Relaxed surfaces of Hf2TiO6 (P21/c)

Miller indices refer to the conventional cell with roughly a = 15.2 Å, b = 5.1 Å, c = 5.3 Å, beta = 99.0°. A slab's termination, or an adsorbate's site, needn't be the most stable one. Unless it was free, the lattice is the bulk crystal's, which may come from another functional.

A (31-1) slab (32 Hf, 96 O and 16 Ti atoms), relaxed in r2SCAN:
144
Lattice="7.3431 0 0 2.709 17.65 0 0 0 26.7995" pbc="T T F"
O 6.565 0.931 7.498
O 3.37 3.613 7.56
O 6.646 9.829 7.559
O 2.501 15.437 7.587
O 5.931 6.592 7.949
O 2.186 6.237 8.049
O 1.914 12.37 8.103
O 2.36 0.85 8.181
O 4.794 12.286 8.181
Hf 4.151 5.247 8.43
O 7.174 15.266 8.395
O 5.883 4.121 8.472
O 1.728 9.969 8.526
Ti 7.547 11.031 8.536
Hf 3.144 17.108 8.458
O 4.091 9.431 8.591
Ti 6.412 2.199 8.746
O 0.89 3.461 8.662
Hf 7.514 5.451 8.699
Ti 3.342 11.326 8.715
Ti 2.55 2.644 8.834
O 4.88 16.048 8.769
Hf 6.56 17.219 8.798
Hf 5.872 8.473 8.913
Hf 2.446 8.108 8.958
Hf 5.523 14.041 9.02
Hf 8.956 14.308 8.958
O 4.68 1.55 9.375
O 7.828 7.568 9.447
O 7.171 12.848 9.399
O 4.097 7.067 9.652
O 7.496 1.132 9.765
O 3.596 13.854 9.864
O 9.324 16.247 9.903
O 3.359 4.29 9.986
O 6.717 10.161 9.979
O 3.1 11.375 10.559
O 7.183 5.453 10.662
O 6.51 17.178 10.71
O 2.461 2.183 10.861
O 2.347 8.543 11.007
O 5.87 14.475 11.027
O 5.895 8.123 11.17
O 8.764 14.066 11.211
O 6.226 2.864 11.256
Hf 4.449 1.433 11.544
Hf 7.907 7.25 11.56
Ti 3.851 13.162 11.579
Hf 0.587 1.596 11.748
O 2.273 6.122 11.727
O 5.407 12.118 11.694
O 3.869 17.237 11.7
Ti 2.875 4.241 11.798
Hf 4.012 7.356 11.794
Ti 7.203 13.273 11.807
Hf 6.167 10.2 11.931
O 6.105 0.402 12.024
O 4.724 5.448 11.987
O 7.87 11.495 11.967
Hf 9.437 16.095 11.95
Hf 2.245 10.387 12.148
Ti 6.303 4.493 12.152
Hf 5.491 16.196 12.257
O 1.137 3.691 12.443
O 4.244 9.528 12.529
O 3.764 14.801 12.535
O 4.04 3.124 12.716
O 7.837 9.068 12.696
O 7.565 15.694 12.856
O 3.354 0.44 13.011
O 2.954 12.19 12.979
O 7.064 6.244 13.145
O 6.853 13.387 13.654
O 0.511 1.54 13.788
O 3.62 7.441 13.821
O 6.352 3.937 13.943
O 6.08 10.563 14.103
O 2.535 16.507 14.084
O 2.81 4.829 14.265
O 2.33 10.103 14.271
O 5.437 15.94 14.356
Hf 1.083 3.435 14.542
Ti 7.614 15.138 14.647
Hf 4.329 9.244 14.651
O 5.103 1.579 14.775
Hf 4.48 3.536 14.849
O 6.047 8.136 14.833
O 9.193 14.183 14.813
Hf 7.75 9.431 14.869
Ti 6.714 6.358 14.993
Hf 2.562 12.275 15.005
Ti 3.699 15.39 15.001
Hf 3.278 0.385 15.052
O 2.706 2.394 15.1
O 1.167 7.512 15.105
O 4.301 13.509 15.072
Ti 2.724 6.468 15.22
Hf 6.01 12.381 15.239
Hf 6.76 0.548 15.255
O 7.691 16.767 15.543
O 5.153 5.565 15.588
O 8.023 11.508 15.63
O 8.047 5.156 15.773
O 4.227 11.088 15.793
O 4.113 17.447 15.938
O 7.407 2.453 16.09
O 6.735 14.177 16.138
O 3.474 8.256 16.24
O 7.2 9.47 16.82
O 3.216 15.341 16.813
O 4.593 3.384 16.896
O 2.978 5.777 16.935
O 3.713 0.848 17.035
O 2.477 12.563 17.147
O 6.529 0.431 17.425
O 6.746 6.783 17.401
O 6.089 12.063 17.352
Hf 4.962 5.322 17.841
Hf 1.051 5.59 17.78
Hf 4.128 11.522 17.841
Hf 8.045 11.158 17.886
Hf 7.357 2.412 18.001
O 1.694 3.583 18.031
Ti 4.024 16.987 17.966
Ti 3.232 8.305 18.084
Hf 6.403 14.18 18.101
O 5.684 16.17 18.137
Ti 7.505 17.432 18.054
O 2.483 10.2 18.208
Hf 3.43 2.522 18.342
Ti 6.37 8.6 18.264
O 4.846 9.661 18.274
O 8.034 15.509 18.327
O 6.743 4.365 18.405
Hf 2.423 14.384 18.369
O 1.505 1.131 18.618
O 1.781 7.345 18.619
O 4.661 7.26 18.697
O 4.388 13.394 18.75
O 7.987 13.039 18.851
O 4.074 4.193 19.212
O 7.272 9.802 19.24
O 3.204 16.018 19.24
O 4.644 1.05 19.302

A (31-1) slab (32 Hf, 96 O and 16 Ti atoms), relaxed in r2SCAN:
144
Lattice="7.3431 0 0 2.709 17.65 0 0 0 28.4264" pbc="T T F"
O 6.873 10.969 7.95
O 6.552 0.941 8.316
O 3.354 3.591 8.378
O 2.51 15.448 8.414
O 5.902 6.552 8.783
O 2.157 6.218 8.897
O 2.352 0.853 8.985
O 1.947 12.412 9.057
O 4.692 12.359 9.076
Hf 4.122 5.206 9.245
O 7.164 15.284 9.199
O 5.869 4.104 9.297
O 4.129 9.323 9.313
O 1.71 9.901 9.286
Hf 3.139 17.13 9.265
Ti 7.62 11.217 9.373
O 0.88 3.454 9.489
Hf 7.51 5.424 9.54
Ti 3.353 11.246 9.513
Ti 6.399 2.202 9.573
O 4.874 16.074 9.597
Hf 6.563 17.223 9.609
Ti 2.533 2.622 9.663
Hf 2.396 8.113 9.779
Hf 5.49 14.08 9.842
Hf 8.955 14.353 9.797
Hf 5.724 8.25 9.962
O 4.664 1.549 10.185
O 7.781 7.546 10.3
O 7.146 12.951 10.351
O 4.082 7.032 10.52
O 7.502 1.138 10.577
O 6.514 10.074 10.652
O 9.302 16.288 10.715
O 3.341 4.286 10.816
O 3.585 13.95 10.757
O 3.165 11.31 11.345
O 7.167 5.438 11.501
O 6.513 17.173 11.523
O 2.458 2.174 11.675
O 2.347 8.518 11.838
O 5.818 14.48 11.883
O 6.213 2.859 12.044
O 5.859 8.043 12.049
O 8.753 14.122 12.06
Hf 4.447 1.423 12.35
Hf 7.895 7.216 12.442
Ti 3.895 13.214 12.406
O 5.407 12.106 12.536
Ti 7.208 13.244 12.523
O 3.868 17.238 12.504
Hf 0.578 1.596 12.562
Ti 2.873 4.218 12.638
O 2.251 6.107 12.593
O 7.879 11.452 12.627
Hf 3.964 7.319 12.693
Hf 6.171 10.193 12.664
O 6.109 0.417 12.841
O 4.699 5.423 12.823
Hf 9.439 16.112 12.767
Hf 2.251 10.367 12.94
Ti 6.282 4.469 12.985
Hf 5.492 16.21 13.084
O 1.124 3.674 13.246
O 4.254 9.51 13.36
O 3.763 14.826 13.417
O 4.043 3.098 13.529
O 7.813 9.068 13.497
O 2.93 12.206 13.736
O 7.569 15.772 13.693
O 3.342 0.457 13.823
O 7.024 6.238 14.014
O 6.894 13.392 14.413
O 0.523 1.524 14.603
O 6.349 3.859 14.734
O 3.644 7.425 14.69
O 6.104 10.563 14.93
O 9.875 16.533 14.897
O 2.811 4.804 15.009
O 2.32 10.121 15.066
O 5.45 15.957 15.181
Hf 1.082 3.421 15.342
Ti 7.635 15.162 15.442
Hf 4.323 9.263 15.486
O 5.099 1.564 15.585
O 9.219 14.208 15.604
Hf 4.478 3.519 15.66
Hf 2.61 12.311 15.733
O 6.038 8.179 15.799
Hf 7.746 9.438 15.763
O 4.323 13.524 15.834
Ti 3.701 15.413 15.788
Hf 3.287 0.385 15.864
O 2.706 2.392 15.922
Ti 6.709 6.387 15.904
O 1.167 7.525 15.89
Ti 2.679 6.417 16.02
Hf 6.022 12.415 15.984
Hf 6.761 0.557 16.076
O 5.165 5.509 16.366
O 8.059 11.587 16.377
O 7.704 16.771 16.383
O 8.099 5.151 16.544
O 4.227 11.113 16.589
O 4.117 17.456 16.751
O 7.404 2.458 16.903
O 6.75 14.193 16.925
O 3.409 8.321 17.081
O 3.233 15.345 17.611
O 4.615 3.342 17.711
O 2.99 5.681 17.67
O 3.706 0.842 17.849
O 7.403 9.557 17.774
O 2.492 12.599 17.906
O 6.772 6.679 18.076
O 6.137 12.085 18.126
O 6.545 0.432 18.242
Hf 8.193 11.381 18.464
Hf 4.962 5.277 18.629
Hf 1.084 5.551 18.585
Hf 4.178 11.518 18.648
Hf 7.354 2.407 18.818
O 1.701 3.557 18.829
Ti 4.041 17.009 18.763
Ti 3.221 8.384 18.913
Hf 6.407 14.207 18.886
O 5.694 16.177 18.937
Ti 7.518 17.429 18.853
Ti 6.297 8.414 19.053
O 4.864 9.729 19.14
O 2.445 10.308 19.114
O 8.048 15.527 19.13
Hf 3.435 2.501 19.161
O 6.753 4.347 19.228
Hf 2.453 14.424 19.181
O 1.514 1.127 19.442
O 4.627 7.219 19.37
O 1.882 7.272 19.35
O 4.417 13.413 19.529
O 8.015 13.079 19.643
O 4.065 4.183 20.013
O 3.221 16.04 20.048
O 4.656 1.039 20.111
O 7.045 8.661 20.476

A (311) slab (32 Hf, 96 O and 16 Ti atoms), relaxed in r2SCAN:
144
Lattice="7.3431 0 0 1.5471 19.3892 0 0 0 25.68" pbc="T T F"
O 2.195 2.006 7.498
O 8.173 14.89 7.531
O 5.066 8.397 7.682
O 6.945 10.637 7.707
O 3.995 4.346 7.799
O 2.507 7.265 7.85
O 5.496 13.648 7.842
O 6.892 0.689 7.918
O 2.43 17.36 7.88
O 0.401 4.494 8.07
O 6.814 17.42 8.055
O 3.352 10.652 8.163
Hf 0.521 2.393 8.464
Ti 3.465 8.737 8.467
Hf 6.486 15.38 8.481
O 4.426 16.121 8.497
Hf 2.329 5.426 8.564
Ti 6.633 8.95 8.612
Hf 5.342 11.862 8.559
Ti 8.29 18.371 8.562
Hf 3.749 2.361 8.665
Hf 2.383 15.271 8.653
Hf 5.756 5.123 8.814
Hf 1.385 11.404 8.837
Ti 4.085 17.948 8.897
O 3.546 0.242 9.121
O 5.798 2.994 9.084
O 2.388 13.243 9.111
O 6.642 6.947 9.236
O 1.188 9.351 9.264
O 2.3 3.396 9.629
O 7.053 12.305 9.643
O 5.611 9.855 9.727
O 4.008 5.825 9.78
O 8.229 16.044 9.816
O 2.665 18.651 9.83
O 1.571 6.044 10.401
O 3.488 8.449 10.352
O 4.612 12.368 10.391
O 7.557 18.912 10.353
O 0.439 1.902 10.491
O 6.04 14.851 10.478
O 6.348 4.865 10.734
O 4.883 17.541 10.68
O 1.944 11.287 10.765
O 3.149 15.148 10.801
O 4.206 2.102 10.861
Ti 7.304 6.539 11.148
Hf 5.8 19.365 11.139
Hf 6.114 2.911 11.331
Hf 2.921 13.067 11.252
O 7.239 8.358 11.351
Hf 1.788 9.312 11.383
Ti 3.383 6.338 11.495
Hf 6.344 12.895 11.503
Ti 4.752 15.788 11.512
Hf 2.203 2.81 11.62
Hf 5.184 9.18 11.648
O 8.249 13.849 11.604
Hf 1.899 19.301 11.57
Ti 8.086 15.726 11.666
O 2.301 0.705 11.938
O 5.058 7.063 12.028
O 6.219 10.953 12.05
O 3.127 4.602 12.114
O 1.677 17.359 12.128
O 2.166 7.446 12.442
O 6.16 1.067 12.46
O 0.502 3.42 12.508
O 3.521 9.934 12.461
O 4.68 13.856 12.535
O 6.544 16.234 12.53
O 5.442 3.69 13.15
O 7.307 6.068 13.145
O 1.123 9.99 13.219
O 2.477 12.478 13.238
O 4.141 16.504 13.172
O 5.827 18.857 13.22
O 2.966 2.565 13.552
O 5.767 8.971 13.63
O 1.516 15.322 13.566
O 6.929 12.861 13.652
O 2.342 19.219 13.742
Ti 3.9 4.198 14.014
Hf 6.803 10.744 14.032
Hf 2.744 0.623 14.109
O 3.738 6.075 14.076
Hf 2.44 17.114 14.06
Ti 7.235 4.136 14.168
Hf 5.643 7.029 14.177
Ti 1.26 13.587 14.185
Hf 2.855 10.612 14.297
O 4.748 11.566 14.329
Hf 5.873 17.013 14.349
Hf 1.723 6.857 14.428
Hf 6.186 0.559 14.541
Ti 4.682 13.385 14.532
O 7.78 17.822 14.819
O 1.494 4.776 14.879
O 2.699 8.637 14.915
O 5.638 15.059 14.946
O 7.103 2.383 15
O 5.946 5.073 15.202
O 4.204 18.022 15.189
O 4.429 1.012 15.327
O 7.374 7.556 15.289
O 1.155 11.475 15.328
O 3.072 13.88 15.279
O 1.978 1.273 15.85
O 3.758 3.88 15.864
O 7.978 14.099 15.9
O 4.933 7.619 16.037
O 6.375 10.069 15.953
O 2.344 16.528 16.051
O 3.455 10.573 16.416
O 5.344 12.977 16.444
O 6.893 0.293 16.559
O 2.256 6.681 16.569
O 6.188 16.93 16.596
Ti 0.558 1.976 16.783
Hf 3.259 8.52 16.843
Hf 6.23 14.801 16.866
Hf 2.26 4.653 17.027
Hf 8.237 17.563 17.015
Ti 3.696 1.553 17.118
Hf 6.645 8.062 17.121
Ti 5.354 10.974 17.068
Hf 2.314 14.498 17.116
O 7.561 3.803 17.183
Hf 5.5 4.544 17.199
Ti 1.178 11.187 17.213
Hf 4.123 17.531 17.216
O 1.292 9.272 17.517
O 5.172 2.504 17.625
O 4.242 15.43 17.61
O 2.213 2.564 17.8
O 6.49 6.276 17.838
O 2.136 12.659 17.83
O 5.094 19.235 17.762
O 7.992 15.578 17.881
O 5.042 9.287 17.973
O 6.92 11.527 17.998
O 3.813 5.034 18.149
O 2.448 17.918 18.182

A (001) slab (16 Hf, 48 O and 8 Ti atoms), relaxed in r2SCAN with the first 30 atoms held:
72
Lattice="5.0536 0 0 0 15.0043 0 0 0 25.2847" pbc="T T F"
O 4.016 1.118 10.641
O 4.147 6.115 10.703
O 4.064 11.235 10.758
Ti 0.22 4.596 11.141
Hf 0.2 9.585 11.128
Hf 0.19 14.522 11.103
Hf 2.717 2.371 11.545
Hf 2.727 7.308 11.52
Ti 2.747 12.296 11.506
O 1.537 5.658 11.89
O 1.621 10.778 11.945
O 1.489 0.77 12.007
O 3.567 13.831 12.215
O 4.032 3.87 12.385
O 3.813 8.863 12.511
O 1.24 8.408 12.774
O 1.022 13.4 12.899
O 1.486 3.44 13.07
O 3.565 1.496 13.278
O 3.433 6.492 13.339
O 3.516 11.612 13.395
Hf 2.337 14.899 13.74
Ti 2.307 4.974 13.778
Hf 2.327 9.963 13.765
Ti 4.834 12.674 14.143
Hf 4.863 2.749 14.182
Hf 4.854 7.686 14.157
O 0.99 6.036 14.527
O 1.038 1.148 14.644
O 0.906 11.156 14.582
O 1.059 8.048 7.648
O 1.026 12.878 7.746
O 1.199 3.127 7.793
O 3.558 0.726 7.901
O 3.495 5.675 7.952
O 3.6 10.865 8.001
Ti 2.309 4.311 8.588
Hf 2.28 9.288 8.567
Hf 2.365 14.197 8.562
Hf 4.84 1.929 8.839
Hf 4.885 6.861 8.792
Ti 4.879 11.91 8.778
O 1.074 0.451 9.332
O 1.091 5.435 9.345
O 0.988 10.504 9.346
O 4.004 13.458 9.514
O 3.589 3.433 9.66
O 3.797 8.462 9.706
O 1.329 8.121 10.213
O 1.544 13.128 10.32
O 1.074 3.097 10.442
O 3.98 14.173 14.843
O 3.51 4.142 14.964
O 3.725 9.149 15.072
O 1.257 8.809 15.579
O 1.464 13.837 15.625
O 1.049 3.812 15.77
O 4.066 6.766 15.939
O 3.962 11.835 15.94
O 3.98 1.815 15.953
Hf 0.214 0.338 16.445
Ti 0.175 5.36 16.507
Hf 0.168 10.41 16.493
Hf 2.689 3.073 16.723
Hf 2.773 7.982 16.717
Ti 2.745 12.96 16.697
O 1.454 6.406 17.283
O 1.559 11.595 17.332
O 1.496 1.54 17.383
O 4.027 4.392 17.539
O 3.854 14.144 17.491
O 3.994 9.222 17.636

A (302) slab (40 Hf, 120 O and 20 Ti atoms), relaxed in r2SCAN:
180
Lattice="5.0536 0 0 0 35.944 0 0 0 25.1857" pbc="T T F"
O 4.114 6.751 7.282
O 3.466 24.723 7.282
O 3.228 0.786 7.428
O 4.418 3.708 7.367
O 3.652 12.658 7.438
O 4.352 18.758 7.428
O 3.163 21.68 7.367
O 3.929 30.63 7.438
Ti 4.429 2.021 7.976
Hf 2.899 8.145 8.028
O 3.99 9.912 8
Ti 3.151 19.993 7.976
Hf 4.681 26.117 8.028
O 3.59 27.884 8
Hf 4.999 14.009 8.076
O 3.952 15.842 8.068
Hf 2.581 31.981 8.076
O 3.629 33.814 8.068
Hf 0 5.399 8.386
O 1.352 15.64 8.369
Hf 2.526 23.371 8.386
O 1.175 33.612 8.369
O 1.577 9.823 8.504
Ti 2.8 11.409 8.495
O 0.95 27.796 8.504
Ti 4.78 29.381 8.495
O 1.597 3.924 8.591
Hf 0.218 17.39 8.594
O 0.93 21.896 8.591
Hf 2.309 35.362 8.594
O 0.741 0.878 8.683
O 1.786 18.85 8.683
O 1.523 6.827 8.789
O 1.25 12.675 8.792
O 1.004 24.799 8.789
O 1.277 30.647 8.792
O 3.906 2.325 9.729
O 3.674 20.297 9.729
O 3.733 8.035 9.773
Hf 2.813 15.609 9.816
O 3.848 26.007 9.773
Hf 4.768 33.581 9.816
O 3.689 5.267 9.86
Hf 0.013 9.703 9.861
O 4.261 14.054 9.87
O 3.892 23.239 9.86
Hf 2.514 27.675 9.861
O 3.319 32.026 9.87
Ti 2.484 3.742 10.046
Ti 0.043 21.714 10.046
O 3.754 11.408 10.083
O 3.925 17.454 10.134
O 3.827 29.38 10.083
O 3.655 35.426 10.134
O 1.341 17.148 10.57
O 1.186 35.12 10.57
Hf 0.135 0.996 10.767
Hf 2.392 18.968 10.767
O 1.201 5.089 10.901
Hf 2.403 6.803 10.869
O 1.187 11.187 10.918
Ti 0.423 12.871 10.925
O 1.326 23.061 10.901
Hf 0.124 24.775 10.869
O 1.34 29.159 10.918
Ti 2.103 30.843 10.925
O 1.163 8.374 11.018
O 1.695 14.236 10.955
O 1.364 26.346 11.018
O 0.832 32.208 10.955
O 1.558 2.373 11.069
O 0.969 20.345 11.069
O 4.153 9.612 11.86
O 3.521 15.669 11.86
O 3.427 27.584 11.86
O 4.059 33.641 11.86
O 3.593 3.775 12.044
O 3.987 21.747 12.044
Hf 4.923 17.085 12.134
Hf 2.657 35.057 12.134
O 4.043 6.697 12.234
Hf 2.855 11.086 12.21
O 3.537 24.669 12.234
Hf 4.726 29.058 12.21
O 3.812 0.917 12.339
Ti 4.924 4.982 12.323
O 4.127 12.801 12.278
O 3.768 18.889 12.339
Ti 2.657 22.954 12.323
O 3.453 30.773 12.278
O 1.241 0.608 12.846
O 1.286 18.58 12.846
O 1.6 6.696 12.908
Ti 2.397 14.515 12.862
O 0.926 24.668 12.908
Ti 0.13 32.487 12.862
Hf 0.328 8.411 12.976
O 1.516 12.8 12.952
Hf 2.199 26.383 12.976
O 1.01 30.772 12.952
Hf 2.396 2.412 13.051
O 1.066 15.722 13.142
Hf 0.131 20.384 13.051
O 1.46 33.694 13.142
O 0.994 3.828 13.326
O 1.627 9.885 13.325
O 1.533 21.8 13.326
O 0.9 27.857 13.325
O 4.085 17.124 14.117
O 3.495 35.096 14.117
O 4.222 5.261 14.23
O 3.69 11.123 14.167
O 3.358 23.233 14.23
O 3.891 29.095 14.167
Ti 2.95 6.626 14.261
O 3.714 8.31 14.267
Hf 4.929 12.694 14.317
O 3.728 14.408 14.285
Ti 4.63 24.598 14.261
O 3.867 26.282 14.267
Hf 2.651 30.666 14.317
O 3.853 32.38 14.285
Hf 4.919 0.529 14.418
Hf 2.662 18.501 14.418
O 3.867 2.349 14.616
O 3.713 20.321 14.616
O 1.398 2.043 15.052
O 1.227 8.089 15.103
Ti 5.011 15.755 15.14
O 1.128 20.015 15.052
O 1.3 26.061 15.103
Ti 2.569 33.727 15.14
O 1.734 5.443 15.316
Hf 2.539 9.794 15.325
O 1.162 14.23 15.326
O 0.793 23.415 15.316
Hf 5.041 27.766 15.325
O 1.365 32.202 15.326
Hf 0.286 3.888 15.37
O 1.206 11.462 15.413
Hf 2.241 21.86 15.37
O 1.321 29.434 15.413
O 1.38 17.172 15.457
O 1.147 35.144 15.457
O 3.777 6.822 16.394
O 4.049 12.67 16.396
O 3.803 24.794 16.394
O 3.531 30.642 16.396
O 4.313 0.647 16.503
O 3.268 18.619 16.503
Hf 2.745 2.107 16.591
O 4.124 15.573 16.594
Hf 4.835 20.079 16.591
O 3.457 33.545 16.594
Ti 0.273 8.088 16.69
O 4.104 9.674 16.682
Ti 2.254 26.06 16.69
O 3.477 27.646 16.682
O 3.878 3.857 16.817
Hf 2.527 14.098 16.8
O 3.702 21.829 16.817
Hf 0 32.07 16.8
O 1.425 3.655 17.117
Hf 2.472 5.488 17.11
O 1.102 21.627 17.117
Hf 0.054 23.46 17.11
O 1.464 9.585 17.186
Hf 0.373 11.352 17.158
Ti 1.903 17.476 17.21
O 1.063 27.557 17.186
Hf 2.154 29.324 17.158
Ti 0.624 35.448 17.21
O 1.125 6.839 17.748
O 1.402 24.811 17.748
O 1.825 0.739 17.757
O 1.891 15.789 17.819
O 0.701 18.711 17.757
O 0.636 33.761 17.819
O 1.587 12.746 17.904
O 0.939 30.718 17.904
